Relaxed crystal structures

Zr2IrAl3 (P63/mmc), relaxed in r2SCAN:
{"group": "P6_3/mmc", "cell": {"a": 5.298, "c": 8.409}, "sites": [["Zr", "4f", "1/3", "2/3", 0.0621], ["Ir", "2a", 0, 0, 0], ["Al", "6h", 0.833, 0.666, 0.25]]}

Zr4Co2In5 (P2/m), relaxed in r2SCAN:
{"group": "P2/m", "cell": {"a": 7.512, "b": 3.269, "c": 9.125, "beta": 94.74}, "sites": [["Zr", "2m", 0.2963, 0, 0.561], ["Zr", "2m", 0.3178, 0, 0.154], ["Co", "2n", 0.4258, 0.5, 0.3661], ["In", "1b", 0, 0.5, 0], ["In", "2n", 0.0417, 0.5, 0.3307], ["In", "2n", 0.3401, 0.5, 0.8568]]}

ZrNbCu (P4/nmm), relaxed in r2SCAN:
{"group": "P4/nmm", "origin": 2, "cell": {"a": 3.348, "c": 9.367}, "sites": [["Zr", "2c", 0.25, 0.25, 0.227], ["Nb", "2c", 0.25, 0.25, 0.5797], ["Cu", "2c", 0.25, 0.25, 0.9341]]}

ZrRhSn (P-62c), relaxed in r2SCAN:
{"group": "P-62c", "cell": {"a": 7.352, "c": 7.299}, "sites": [["Zr", "6h", 0.0162, 0.4056, 0.25], ["Rh", "2b", 0, 0, 0.25], ["Rh", "4f", "1/3", "2/3", 0.5355], ["Sn", "6g", 0.7306, 0, 0]]}

ZrNbSn (I4/mmm), relaxed in r2SCAN:
{"group": "I4/mmm", "cell": {"a": 4.051, "c": 15.545}, "sites": [["Zr", "4e", 0, 0, 0.1725], ["Nb", "4c", 0, 0.5, 0], ["Sn", "4e", 0, 0, 0.3631]]}

Zr2IrAl3 (R-3m), relaxed in r2SCAN:
{"group": "R-3m", "cell": {"a": 5.277, "c": 12.696}, "sites": [["Zr", "6c", 0, 0, 0.3711], ["Ir", "3a", 0, 0, 0], ["Al", "9d", 0.5, 0, 0.5]]}
